Relaxed crystal structures

Mn2HfSe4 (P-3m1), relaxed in r2SCAN+rVV10:
{"group": "P-3m1", "cell": {"a": 3.953, "c": 12.731}, "sites": [["Mn", "2d", "1/3", "2/3", 0.4319], ["Hf", "1a", 0, 0, 0], ["Se", "2d", "1/3", "2/3", 0.1153], ["Se", "2d", "1/3", "2/3", 0.6365]]}

Mn2HfSe4 (Cmmm), relaxed in r2SCAN+rVV10:
{"group": "Cmmm", "cell": {"a": 7.638, "b": 10.794, "c": 3.782}, "sites": [["Hf", "2a", 0, 0, 0], ["Mn", "4f", 0.25, 0.25, 0.5], ["Se", "4h", 0.2477, 0, 0.5], ["Se", "4i", 0, 0.2484, 0]]}

Mn2HfSe4 (P4122), relaxed in r2SCAN+rVV10:
{"group": "P4_122", "cell": {"a": 7.789, "c": 10.923}, "sites": [["Mn", "4a", 0, 0.2485, 0], ["Hf", "4b", 0.5, 0.2375, 0], ["Mn", "4c", 0.2489, 0.2489, 0.375], ["Se", "8d", 0.9867, 0.2499, 0.2453], ["Se", "8d", 0.5138, 0.2546, 0.2438]]}

Mn2HfSe4 (P2/m), relaxed in r2SCAN+rVV10:
{"group": "P2/m", "cell": {"a": 6.53, "b": 3.771, "c": 6.208, "beta": 90.65}, "sites": [["Hf", "1a", 0, 0, 0], ["Mn", "1e", 0.5, 0.5, 0], ["Mn", "1h", 0.5, 0.5, 0.5], ["Se", "2m", 0.3347, 0, 0.2558], ["Se", "2n", 0.8391, 0.5, 0.2464]]}

Mn2HfSe4 (P2/m), relaxed in r2SCAN+rVV10:
{"group": "P2/m", "cell": {"a": 71.849, "b": 3.77, "c": 6.241, "beta": 90.04}, "sites": [["Hf", "1a", 0, 0, 0], ["Hf", "2n", 0.0452, 0.5, 0.0014], ["Hf", "2m", 0.0903, 0, 0.0026], ["Hf", "2n", 0.1355, 0.5, 0.0035], ["Hf", "2m", 0.1806, 0, 0.002], ["Hf", "2n", 0.2259, 0.5, -0.0003], ["Mn", "2m", 0.2707, 0, -0.0004], ["Mn", "2m", 0.2712, 0, 0.4986], ["Mn", "2n", 0.3168, 0.5, -0.0017], ["Mn", "2n", 0.3169, 0.5, 0.498], ["Mn", "2m", 0.3626, 0, -0.0012], ["Mn", "2m", 0.3626, 0, 0.4988], ["Mn", "2n", 0.4084, 0.5, -0.0008], ["Mn", "2n", 0.4084, 0.5, 0.4992], ["Mn", "2m", 0.4542, 0, -0.0004], ["Mn", "2m", 0.4542, 0, 0.4996], ["Mn", "1e", 0.5, 0.5, 0], ["Mn", "1h", 0.5, 0.5, 0.5], ["Se", "2n", 0.0151, 0.5, 0.751], ["Se", "2m", 0.0301, 0, 0.2505], ["Se", "2m", 0.0602, 0, 0.7523], ["Se", "2n", 0.0753, 0.5, 0.2518], ["Se", "2n", 0.1053, 0.5, 0.7535], ["Se", "2m", 0.1204, 0, 0.2527], ["Se", "2m", 0.1504, 0, 0.7535], ["Se", "2n", 0.1657, 0.5, 0.2524], ["Se", "2n", 0.1956, 0.5, 0.7531], ["Se", "2m", 0.211, 0, 0.2481], ["Se", "2m", 0.2406, 0, 0.7511], ["Se", "2n", 0.256, 0.5, 0.2538], ["Se", "2n", 0.2863, 0.5, 0.7465], ["Se", "2m", 0.3016, 0, 0.2484], ["Se", "2m", 0.3321, 0, 0.7489], ["Se", "2n", 0.3474, 0.5, 0.2486], ["Se", "2n", 0.3779, 0.5, 0.7489], ["Se", "2m", 0.3931, 0, 0.2491], ["Se", "2m", 0.4237, 0, 0.7493], ["Se", "2n", 0.4389, 0.5, 0.2495], ["Se", "2n", 0.4695, 0.5, 0.7497], ["Se", "2m", 0.4847, 0, 0.2499]]}

Mn2HfSe4 (C2/m), relaxed in r2SCAN+rVV10:
{"group": "I2/m", "cell": {"a": 6.639, "b": 3.81, "c": 12.161, "beta": 93.44}, "sites": [["Hf", "2a", 0, 0, 0], ["Mn", "4i", 0.9572, 0, 0.2707], ["Se", "4i", 0.3385, 0, 0.366], ["Se", "4i", 0.3254, 0, 0.8867]]}

Mn2HfSe4 (P2/c), relaxed in r2SCAN+rVV10:
{"group": "P2/c", "cell": {"a": 6.196, "b": 7.531, "c": 6.533, "beta": 89.54}, "sites": [["Hf", "2e", 0, 0.1261, 0.25], ["Mn", "2e", 0, 0.6288, 0.25], ["Mn", "2f", 0.5, 0.6286, 0.25], ["Se", "4g", 0.2494, 0.1201, 0.5774], ["Se", "4g", 0.2543, 0.6243, 0.5838]]}

Mn2HfSe4 (C2/c), relaxed in r2SCAN+rVV10:
{"group": "C2/c", "cell": {"a": 7.607, "b": 15.07, "c": 6.579, "beta": 124.43}, "sites": [["Hf", "4e", 0, 0.0637, 0.25], ["Mn", "4e", 0, 0.3093, 0.25], ["Mn", "4e", 0, 0.8194, 0.25], ["Se", "8f", 0.2458, 0.0601, 0.7395], ["Se", "8f", 0.2504, 0.312, 0.7511]]}

Mn2HfSe4 (Pbam), relaxed in r2SCAN+rVV10:
{"group": "Pbam", "cell": {"a": 13.03, "b": 6.234, "c": 3.768}, "sites": [["Hf", "2a", 0, 0, 0], ["Mn", "4h", 0.2482, -0.001, 0.5], ["Se", "4g", 0.1675, 0.2499, 0], ["Se", "4h", 0.4189, 0.2526, 0.5]]}

Mn2HfSe4 (P21/m), relaxed in r2SCAN+rVV10:
{"group": "P2_1/m", "cell": {"a": 6.241, "b": 3.771, "c": 39.179, "beta": 90.13}, "sites": [["Mn", "2e", 0.0015, 0.25, 0.2105], ["Mn", "2e", 0.0006, 0.25, 0.042], ["Mn", "2e", 0.4977, 0.25, 0.8741], ["Mn", "2e", 0.5026, 0.25, 0.2097], ["Mn", "2e", 0.5006, 0.25, 0.042], ["Mn", "2e", 0.998, 0.25, 0.874], ["Hf", "2e", 0.0004, 0.25, 0.5414], ["Hf", "2e", 0.0007, 0.25, 0.3758], ["Hf", "2e", 0.9979, 0.25, 0.7072], ["Se", "2e", 0.2505, 0.25, 0.2658], ["Se", "2e", 0.2496, 0.25, 0.5968], ["Se", "2e", 0.2494, 0.25, 0.4312], ["Se", "2e", 0.2489, 0.25, 0.93], ["Se", "2e", 0.2511, 0.25, 0.0979], ["Se", "2e", 0.2524, 0.25, 0.7623], ["Se", "2e", 0.7457, 0.25, 0.8181], ["Se", "2e", 0.7497, 0.25, 0.986], ["Se", "2e", 0.7521, 0.25, 0.1539], ["Se", "2e", 0.7504, 0.25, 0.4861], ["Se", "2e", 0.7507, 0.25, 0.6515], ["Se", "2e", 0.7541, 0.25, 0.3201]]}
